Relaxed structures from a DFT study of gaseous GaMe2(NMe3); name: dimethyl(trimethylamine)gallium

They can include metastable forms and fragments. An ion may have rearranged or come apart. Learned potentials proposed many of the starting structures.

The neutral form of GaMe2(NMe3) (5 C, 1 Ga, 15 H and 1 N atoms, doublet), relaxed in ωB97X-D3(BJ):
22
pbc="F F F"
Ga -1.16 -0.246 0.924
C -0.55 1.194 2.183
H -0.895 2.202 1.905
H 0.55 1.218 2.281
H -0.956 0.974 3.184
C -0.51 -2.099 1.341
H -0.536 -2.781 0.476
H -1.157 -2.541 2.117
H 0.518 -2.085 1.742
C 1.486 -0.077 -0.522
N 0.081 0.213 -0.834
C -0.379 -0.623 -1.951
C -0.092 1.636 -1.156
H 1.797 0.514 0.351
H 2.142 0.17 -1.377
H 1.595 -1.143 -0.28
H -1.44 -0.414 -2.148
H -0.279 -1.683 -1.68
H 0.212 -0.424 -2.864
H 0.475 1.908 -2.064
H 0.258 2.245 -0.313
H -1.16 1.844 -1.316

The cation of GaMe2(NMe3) (5 C, 1 Ga, 15 H and 1 N atoms, charge +1, singlet), relaxed in ωB97X-D3(BJ):
22
pbc="F F F"
Ga -0.522 -0.162 1.136
C -1.471 1.449 1.631
H -2.148 1.775 0.827
H -0.764 2.27 1.83
H -2.066 1.28 2.539
C -0.163 -1.962 1.745
H -0.423 -2.704 0.973
H -0.745 -2.184 2.65
H 0.906 -2.084 1.983
C 1.592 -0.715 -0.82
N 0.371 0.12 -0.69
C -0.649 -0.314 -1.679
C 0.71 1.549 -0.904
H 2.329 -0.413 -0.063
H 2.032 -0.584 -1.821
H 1.336 -1.772 -0.674
H -1.554 0.303 -1.574
H -0.901 -1.371 -1.513
H -0.26 -0.2 -2.704
H 1.147 1.686 -1.905
H 1.439 1.873 -0.148
H -0.196 2.162 -0.819

The anion of GaMe2(NMe3) (5 C, 1 Ga, 15 H and 1 N atoms, charge -1, singlet), relaxed in ωB97X-D3(BJ):
22
pbc="F F F"
Ga -1.618 -0.257 0.979
C -0.553 1.068 2.222
H -0.758 2.138 2.024
H 0.545 0.912 2.226
H -0.909 0.86 3.253
C -0.521 -1.996 1.441
H -0.483 -2.722 0.605
H -1.057 -2.502 2.27
H 0.515 -1.801 1.789
C 1.47 -0.075 -0.546
N 0.108 0.23 -0.938
C -0.338 -0.598 -2.042
C -0.079 1.643 -1.21
H 1.733 0.505 0.351
H 2.203 0.16 -1.353
H 1.55 -1.141 -0.292
H -1.401 -0.392 -2.24
H -0.252 -1.658 -1.761
H 0.256 -0.42 -2.968
H 0.507 1.982 -2.095
H 0.229 2.228 -0.331
H -1.149 1.837 -1.383
